Relaxed structures from a DFT study of W(CH3C(CH2)(CH3)N)((CH3)3CN) adsorbed on W(110)

They can include metastable forms and reference structures, such as a clean host or a free molecule. Learned potentials proposed many of the starting structures, and made any amorphous part.

A slab (C8H17N2W101), relaxed in rev-vdW-DF2 with the first 50 atoms held:
128
Lattice="13.7347 0 0 -4.5782 12.9492 0 0 0 25" pbc="T T F"
W 0 0 6
W 2.747 0 6
W 5.494 0 6
W 8.241 0 6
W 10.988 0 6
W -0.916 2.59 6
W 1.831 2.59 6
W 4.578 2.59 6
W 7.325 2.59 6
W 10.072 2.59 6
W -1.831 5.18 6
W 0.916 5.18 6
W 3.663 5.18 6
W 6.41 5.18 6
W 9.156 5.18 6
W -2.747 7.769 6
W 0 7.769 6
W 2.747 7.769 6
W 5.494 7.769 6
W 8.241 7.769 6
W -3.663 10.359 6
W -0.916 10.359 6
W 1.831 10.359 6
W 4.578 10.359 6
W 7.325 10.359 6
W 0.916 1.295 8.243
W 3.663 1.295 8.243
W 6.41 1.295 8.243
W 9.157 1.295 8.243
W 11.903 1.295 8.243
W 0 3.885 8.243
W 2.747 3.885 8.243
W 5.494 3.885 8.243
W 8.241 3.885 8.243
W 10.988 3.885 8.243
W -0.916 6.475 8.243
W 1.831 6.475 8.243
W 4.578 6.475 8.243
W 7.325 6.475 8.243
W 10.072 6.475 8.243
W -1.831 9.064 8.243
W 0.916 9.064 8.243
W 3.663 9.064 8.243
W 6.409 9.064 8.243
W 9.157 9.064 8.243
W -2.747 11.654 8.243
W 0 11.654 8.243
W 2.747 11.654 8.243
W 5.494 11.654 8.243
W 8.241 11.654 8.243
W 0.881 5.137 10.429
W 5.494 -0.001 10.49
W 8.239 0.008 10.488
W 10.987 0.005 10.493
W 13.733 0.001 10.489
W 1.84 2.574 10.487
W 4.583 2.59 10.487
W 7.323 2.595 10.492
W 10.068 2.59 10.493
W 12.812 2.575 10.487
W 3.666 5.172 10.489
W 6.394 5.192 10.502
W 9.157 5.183 10.487
W 11.895 5.167 10.471
W -2.736 7.764 10.495
W 0 7.755 10.517
W 2.761 7.789 10.496
W 5.486 7.773 10.514
W 8.242 7.771 10.475
W -3.661 10.363 10.473
W -0.9 10.353 10.506
W 1.848 10.362 10.483
W 4.594 10.374 10.475
W 7.328 10.361 10.484
W -1.829 12.946 10.483
W -0.002 3.887 12.618
W 11.004 3.904 12.649
W 1.816 6.33 12.581
W 7.337 6.467 12.644
W 10.053 6.476 12.64
W 9.183 9.069 12.63
W -2.744 11.666 12.648
W 2.735 11.652 12.639
W 5.493 11.673 12.633
W 8.25 11.672 12.649
W 0.915 1.287 12.659
W 3.672 1.289 12.661
W 6.413 1.312 12.656
W 9.165 1.305 12.662
W 11.901 1.303 12.668
W 2.777 3.825 12.658
W 5.493 3.915 12.669
W 8.25 3.882 12.656
W -0.9 6.504 12.743
W -1.878 9.12 12.7
W 3.677 9.104 12.706
W 6.459 9.08 12.653
W -0.001 11.673 12.655
W 4.597 6.51 12.824
W 0.939 9.05 12.812
N -0.666 8.14 14.047
N 4.217 7.827 14.486
W 2.248 7.647 14.615
H 6.541 9.329 14.893
H 6.971 7.569 15.163
C -0.652 8.134 15.558
C 6.412 8.431 15.557
H -1.835 6.303 15.701
H 10.925 7.799 15.718
H -1.657 10.069 15.68
H 0.123 10.168 15.718
C 4.94 8.122 15.773
H 4.358 10.226 15.802
H 0.546 6.393 16.133
C -1.867 7.344 16.064
C 0.669 7.497 16.053
C -0.745 9.58 16.059
H 5.252 5.999 16.153
C 4.281 9.337 16.447
H 6.894 8.74 16.5
C 4.811 6.872 16.659
H 3.21 9.161 16.652
H 3.753 6.642 16.875
H 0.91 7.857 17.069
H -1.866 7.327 17.164
H -0.772 9.595 17.16
H 4.772 9.551 17.409
H 5.325 7.024 17.62

A slab (C8H17N2W101), relaxed in rev-vdW-DF2 with the first 50 atoms held:
128
Lattice="13.7347 0 0 -4.5782 12.9492 0 0 0 25" pbc="T T F"
W 0 0 6
W 2.747 0 6
W 5.494 0 6
W 8.241 0 6
W 10.988 0 6
W -0.916 2.59 6
W 1.831 2.59 6
W 4.578 2.59 6
W 7.325 2.59 6
W 10.072 2.59 6
W -1.831 5.18 6
W 0.916 5.18 6
W 3.663 5.18 6
W 6.41 5.18 6
W 9.156 5.18 6
W -2.747 7.769 6
W 0 7.769 6
W 2.747 7.769 6
W 5.494 7.769 6
W 8.241 7.769 6
W -3.663 10.359 6
W -0.916 10.359 6
W 1.831 10.359 6
W 4.578 10.359 6
W 7.325 10.359 6
W 0.916 1.295 8.243
W 3.663 1.295 8.243
W 6.41 1.295 8.243
W 9.157 1.295 8.243
W 11.903 1.295 8.243
W 0 3.885 8.243
W 2.747 3.885 8.243
W 5.494 3.885 8.243
W 8.241 3.885 8.243
W 10.988 3.885 8.243
W -0.916 6.475 8.243
W 1.831 6.475 8.243
W 4.578 6.475 8.243
W 7.325 6.475 8.243
W 10.072 6.475 8.243
W -1.831 9.064 8.243
W 0.916 9.064 8.243
W 3.663 9.064 8.243
W 6.409 9.064 8.243
W 9.157 9.064 8.243
W -2.747 11.654 8.243
W 0 11.654 8.243
W 2.747 11.654 8.243
W 5.494 11.654 8.243
W 8.241 11.654 8.243
W 2.745 0.002 10.512
W 8.234 0.007 10.52
W 10.977 0.004 10.489
W -0.915 2.588 10.488
W 1.835 2.591 10.492
W 4.584 2.606 10.472
W 7.348 2.614 10.458
W 10.071 2.605 10.468
W -1.83 5.182 10.492
W 0.913 5.179 10.489
W 3.656 5.182 10.486
W 6.404 5.195 10.491
W 9.158 5.19 10.49
W 0.004 7.761 10.488
W 2.749 7.771 10.486
W 5.493 7.774 10.486
W 8.243 7.769 10.491
W 10.987 7.764 10.491
W -0.936 10.344 10.463
W -3.66 10.358 10.482
W 1.818 10.356 10.48
W 4.565 10.365 10.501
W 7.328 10.36 10.481
W -4.575 12.946 10.491
W 0.907 12.942 10.491
W 11.885 1.296 12.63
W 5.459 3.929 12.648
W 8.226 3.866 12.634
W 10.961 3.869 12.645
W -1.83 9.062 12.624
W 0.938 9.063 12.643
W 9.172 9.073 12.642
W 8.211 11.659 12.641
W 0.84 1.302 12.71
W 3.629 1.343 12.725
W 9.124 1.268 12.723
W 6.367 1.368 12.671
W -0.02 3.876 12.656
W 2.729 3.878 12.661
W -0.928 6.465 12.663
W 1.822 6.468 12.655
W 4.569 6.484 12.663
W 7.325 6.477 12.659
W 10.068 6.466 12.665
W 3.67 9.06 12.65
W 6.413 9.054 12.651
W 0.008 11.581 12.684
W 5.543 11.604 12.694
W -2.754 11.689 12.728
W 2.751 11.673 12.815
N 4.307 12.555 14.05
N -1.025 12.776 14.191
W 5.551 0.048 14.592
C -3.394 12.786 14.637
H 0.831 0.926 14.735
H -4.178 12.254 15.203
C -2.013 12.691 15.326
H -2.069 10.507 15.442
H 7.235 0.947 15.464
C 4.372 12.586 15.536
H 10.967 0.437 15.604
H 9.702 1.689 15.666
H 2.743 1.878 15.74
H 4.026 10.441 15.74
H 5.742 10.909 15.738
C 9.973 0.678 16.011
H 2.317 12.077 15.969
C 7.558 0.033 16.06
C 4.74 11.204 16.088
C -1.86 11.371 16.091
C 2.827 0.92 16.275
H -0.835 11.262 16.481
H 3.842 0.858 16.716
H -2.559 11.348 16.94
H 7.549 0.335 17.117
H 10.034 0.684 17.111
H 2.107 0.906 17.107
H 4.743 11.219 17.19

A slab (C8H17N2W101), relaxed in rev-vdW-DF2 with the first 50 atoms held:
128
Lattice="13.7347 0 0 -4.5782 12.9492 0 0 0 25" pbc="T T F"
W 0 0 6
W 2.747 0 6
W 5.494 0 6
W 8.241 0 6
W 10.988 0 6
W -0.916 2.59 6
W 1.831 2.59 6
W 4.578 2.59 6
W 7.325 2.59 6
W 10.072 2.59 6
W -1.831 5.18 6
W 0.916 5.18 6
W 3.663 5.18 6
W 6.41 5.18 6
W 9.156 5.18 6
W -2.747 7.769 6
W 0 7.769 6
W 2.747 7.769 6
W 5.494 7.769 6
W 8.241 7.769 6
W -3.663 10.359 6
W -0.916 10.359 6
W 1.831 10.359 6
W 4.578 10.359 6
W 7.325 10.359 6
W 0.916 1.295 8.243
W 3.663 1.295 8.243
W 6.41 1.295 8.243
W 9.157 1.295 8.243
W 11.903 1.295 8.243
W 0 3.885 8.243
W 2.747 3.885 8.243
W 5.494 3.885 8.243
W 8.241 3.885 8.243
W 10.988 3.885 8.243
W -0.916 6.475 8.243
W 1.831 6.475 8.243
W 4.578 6.475 8.243
W 7.325 6.475 8.243
W 10.072 6.475 8.243
W -1.831 9.064 8.243
W 0.916 9.064 8.243
W 3.663 9.064 8.243
W 6.409 9.064 8.243
W 9.157 9.064 8.243
W -2.747 11.654 8.243
W 0 11.654 8.243
W 2.747 11.654 8.243
W 5.494 11.654 8.243
W 8.241 11.654 8.243
W 10.987 0.001 10.486
W 13.732 0 10.491
W -0.916 2.593 10.485
W 1.828 2.581 10.473
W 4.551 2.571 10.457
W 7.321 2.581 10.479
W 10.053 2.603 10.506
W -1.829 5.176 10.483
W 0.922 5.177 10.5
W 3.667 5.174 10.521
W 6.427 5.172 10.485
W 9.16 5.191 10.484
W -2.748 7.769 10.49
W -0.005 7.771 10.48
W 2.758 7.762 10.502
W 5.509 7.765 10.487
W 8.252 7.792 10.452
W -3.66 10.367 10.493
W -0.918 10.362 10.49
W 1.833 10.358 10.485
W 4.579 10.352 10.488
W 7.322 10.363 10.489
W -1.834 12.942 10.491
W 0.921 12.945 10.489
W 3.672 12.946 10.483
W 0.934 1.31 12.648
W 3.663 1.311 12.632
W 6.419 1.261 12.626
W 11.918 1.29 12.643
W -0.018 3.885 12.64
W 10.091 6.479 12.629
W 0.915 9.072 12.649
W 3.664 9.065 12.644
W 9.149 9.067 12.633
W 9.173 1.273 12.666
W 5.537 3.829 12.664
W 2.767 3.902 12.725
W 11.004 3.881 12.664
W -0.908 6.474 12.653
W 1.771 6.525 12.7
W 7.333 6.502 12.677
W -1.829 9.075 12.657
W 6.397 9.061 12.653
W -0.004 11.65 12.66
W 2.752 11.641 12.654
W -2.741 11.658 12.668
W 5.497 11.652 12.656
W 8.246 11.659 12.66
W 4.59 6.439 12.771
W 8.29 3.849 12.899
N 3.075 5.57 13.983
W 6.526 5.101 14.668
N 8.109 3.959 14.885
H 9.383 1.554 15.27
H 10.762 3.633 15.418
C 3.319 5.556 15.465
H 3.686 3.406 15.571
C 4.804 5.922 15.706
H 4.918 7.026 15.72
H 2.568 7.588 15.725
H 1.974 3.873 15.801
H 7.726 1.498 15.949
H 1.329 6.321 15.944
C 3.015 4.159 16.018
C 8.735 1.911 16.096
C 8.71 3.442 16.125
C 2.386 6.579 16.125
H 10.135 5.094 16.234
C 10.135 3.994 16.254
H 5.088 5.59 16.735
H 9.154 1.51 17.032
H 3.157 4.145 17.11
H 6.828 3.522 17.233
H 10.598 3.651 17.192
H 2.559 6.597 17.212
C 7.854 3.921 17.31
H 7.815 5.024 17.34
H 8.274 3.579 18.267

A slab (C8H17N2W101), relaxed in rev-vdW-DF2 with the first 50 atoms held:
128
Lattice="13.7347 0 0 -4.5782 12.9492 0 0 0 25" pbc="T T F"
W 0 0 6
W 2.747 0 6
W 5.494 0 6
W 8.241 0 6
W 10.988 0 6
W -0.916 2.59 6
W 1.831 2.59 6
W 4.578 2.59 6
W 7.325 2.59 6
W 10.072 2.59 6
W -1.831 5.18 6
W 0.916 5.18 6
W 3.663 5.18 6
W 6.41 5.18 6
W 9.156 5.18 6
W -2.747 7.769 6
W 0 7.769 6
W 2.747 7.769 6
W 5.494 7.769 6
W 8.241 7.769 6
W -3.663 10.359 6
W -0.916 10.359 6
W 1.831 10.359 6
W 4.578 10.359 6
W 7.325 10.359 6
W 0.916 1.295 8.243
W 3.663 1.295 8.243
W 6.41 1.295 8.243
W 9.157 1.295 8.243
W 11.903 1.295 8.243
W 0 3.885 8.243
W 2.747 3.885 8.243
W 5.494 3.885 8.243
W 8.241 3.885 8.243
W 10.988 3.885 8.243
W -0.916 6.475 8.243
W 1.831 6.475 8.243
W 4.578 6.475 8.243
W 7.325 6.475 8.243
W 10.072 6.475 8.243
W -1.831 9.064 8.243
W 0.916 9.064 8.243
W 3.663 9.064 8.243
W 6.409 9.064 8.243
W 9.157 9.064 8.243
W -2.747 11.654 8.243
W 0 11.654 8.243
W 2.747 11.654 8.243
W 5.494 11.654 8.243
W 8.241 11.654 8.243
W 4.55 2.544 10.43
W 8.233 0.008 10.496
W 10.99 0.003 10.473
W 1.814 2.592 10.487
W 7.311 2.586 10.517
W 10.06 2.603 10.505
W 12.815 2.592 10.483
W 0.914 5.184 10.486
W 3.654 5.179 10.488
W 6.422 5.2 10.498
W 9.152 5.196 10.484
W 11.902 5.179 10.49
W -2.74 7.769 10.488
W 0.005 7.769 10.49
W 2.762 7.759 10.499
W 5.5 7.763 10.514
W 8.246 7.788 10.478
W -3.657 10.361 10.491
W -0.913 10.356 10.492
W 1.834 10.362 10.486
W 4.581 10.359 10.478
W 7.326 10.362 10.483
W -4.577 12.948 10.488
W -1.842 12.938 10.487
W 0.907 12.938 10.472
W 3.666 1.294 12.619
W 11.914 1.302 12.647
W 5.365 3.823 12.588
W 10.07 6.463 12.641
W 3.649 9.073 12.641
W 9.181 9.071 12.625
W 2.754 11.636 12.642
W 0.013 11.676 12.65
W 5.49 11.682 12.634
W 8.257 11.67 12.644
W 0.909 1.293 12.66
W 6.432 1.321 12.742
W 9.225 1.27 12.699
W -0.009 3.892 12.662
W 2.681 3.893 12.657
W 11.005 3.89 12.654
W -0.904 6.483 12.656
W 1.857 6.484 12.662
W 7.353 6.494 12.709
W -1.822 9.076 12.661
W 0.911 9.071 12.654
W 6.404 9.116 12.666
W -2.738 11.656 12.667
W 8.219 3.901 12.812
W 4.606 6.502 12.821
N 7.898 2.081 14.045
N 5.926 6.573 14.504
W 6.463 4.675 14.629
H 5.73 9.342 14.742
H 7.455 8.812 15.151
H 3.789 7.964 15.538
C 6.404 8.819 15.481
C 7.888 2.086 15.555
H 6.557 0.36 15.694
H 10.047 1.784 15.678
H 9.547 3.495 15.72
H 3.714 12.889 15.711
C 5.89 7.413 15.754
C 7.549 0.677 16.058
C 9.282 2.48 16.058
H 5.849 2.632 16.133
C 6.847 3.118 16.051
C 4.447 7.465 16.269
H 4.053 6.45 16.431
H 7.825 6.646 16.439
H 6.336 9.465 16.371
C 6.796 6.767 16.816
H 7.11 3.463 17.066
H 6.409 5.783 17.133
H 7.531 0.67 17.159
H 9.304 2.457 17.159
H 4.401 8.018 17.219
H 6.834 7.398 17.717
